Relaxed point defects in CoSc3C4 (Immm)

Each is one defect in a periodic cell, named by the atoms that it adds and removes. Nearby atoms may have rearranged, and its site needn't be the most stable one. Unless it was free, the lattice is the bulk crystal's, which may come from another functional.

O in place of one C atom (C47Co12OSc36), relaxed in r2SCAN:
96
Lattice="-8.5727 -2.1623 -5.9608 -8.5727 -2.1623 5.9608 10.2877 12.9719 0" pbc="T T T"
Sc -6.88 0.007 -5.905
O -8.575 -0.808 -4.463
C -5.134 0.735 -4.489
C -5.124 3.601 -4.49
C -1.717 5.045 -4.486
C -1.721 7.92 -4.485
C 1.712 9.379 -4.515
Sc -10.315 -2.181 -3.723
Sc -6.819 2.185 -3.705
Sc -3.417 2.162 -3.722
Sc -3.43 6.486 -3.721
Sc -0.003 6.484 -3.718
Sc 3.453 10.798 -3.726
Sc -8.573 0.035 -2.259
Sc -5.14 0.007 -2.247
Sc -5.129 4.322 -2.242
Sc -1.71 4.318 -2.235
Sc -1.725 8.646 -2.24
Sc 1.715 8.644 -2.247
C -13.731 -2.881 -1.465
C -10.271 -1.433 -1.494
C -6.874 -1.429 -1.495
C -10.285 1.44 -1.47
C -6.853 1.44 -1.468
C -3.41 1.443 -1.463
C -6.848 2.893 -1.467
C -3.415 2.885 -1.459
C 0 2.871 -1.463
C -6.856 5.746 -1.462
C -3.42 5.759 -1.476
C -0.001 5.767 -1.472
C -3.439 7.21 -1.474
C -0.004 7.209 -1.469
C 3.423 7.207 -1.477
C -0.006 10.083 -1.488
C 3.427 10.088 -1.489
C 6.864 11.54 -1.477
Co -6.855 8.556 -0.053
Sc -12 -2.162 0.001
Sc -8.575 -2.16 -0.015
Co -10.274 0.003 -0.012
Co -6.869 0.002 -0.013
Co -3.405 0.005 -0.003
Sc -8.571 2.17 0
Sc -5.138 2.158 0.011
Co -6.858 4.324 -0.003
Co -3.418 4.315 -0.002
Co -0.002 4.322 -0.005
Sc -5.125 6.463 0.008
Sc -1.724 6.491 0.011
Sc 1.72 6.483 0.003
Co 0.001 8.644 -0.01
Co 6.848 8.647 0.002
Co -3.457 8.655 -0.003
Co 3.431 8.652 -0.007
Sc 5.143 10.822 -0.007
Sc 8.551 10.789 0.004
Sc -1.687 2.16 0.059
C -13.736 -2.887 1.475
C -10.283 -1.438 1.465
C -6.861 -1.435 1.464
C -10.281 1.436 1.47
C -6.86 1.436 1.472
C -3.408 1.43 1.475
C -6.862 2.888 1.473
C -3.429 2.892 1.475
C 0.003 3.048 1.53
C -6.863 5.765 1.479
C -3.44 5.76 1.477
C 0 5.75 1.469
C -3.439 7.217 1.478
C 0 7.206 1.472
C 3.431 7.215 1.47
C 0.005 10.082 1.465
C 3.429 10.089 1.466
C 6.857 11.537 1.479
Sc -8.572 -0.003 2.24
Sc -5.15 0.002 2.24
Sc -5.149 4.319 2.246
Sc -1.713 8.65 2.239
Sc 1.717 8.645 2.227
Sc -1.749 4.346 2.256
Sc -10.289 -2.158 3.713
Sc -6.862 2.154 3.722
Sc -3.428 2.162 3.714
Sc -3.434 6.488 3.721
Sc -0.004 6.482 3.714
Sc 3.432 10.814 3.715
C -8.57 -0.74 4.496
C -5.154 0.724 4.496
C -5.15 3.593 4.488
C -1.717 5.056 4.496
C -1.716 7.926 4.48
C 1.714 9.341 4.47
Co -5.143 2.158 5.958
Sc -3.431 4.321 5.955
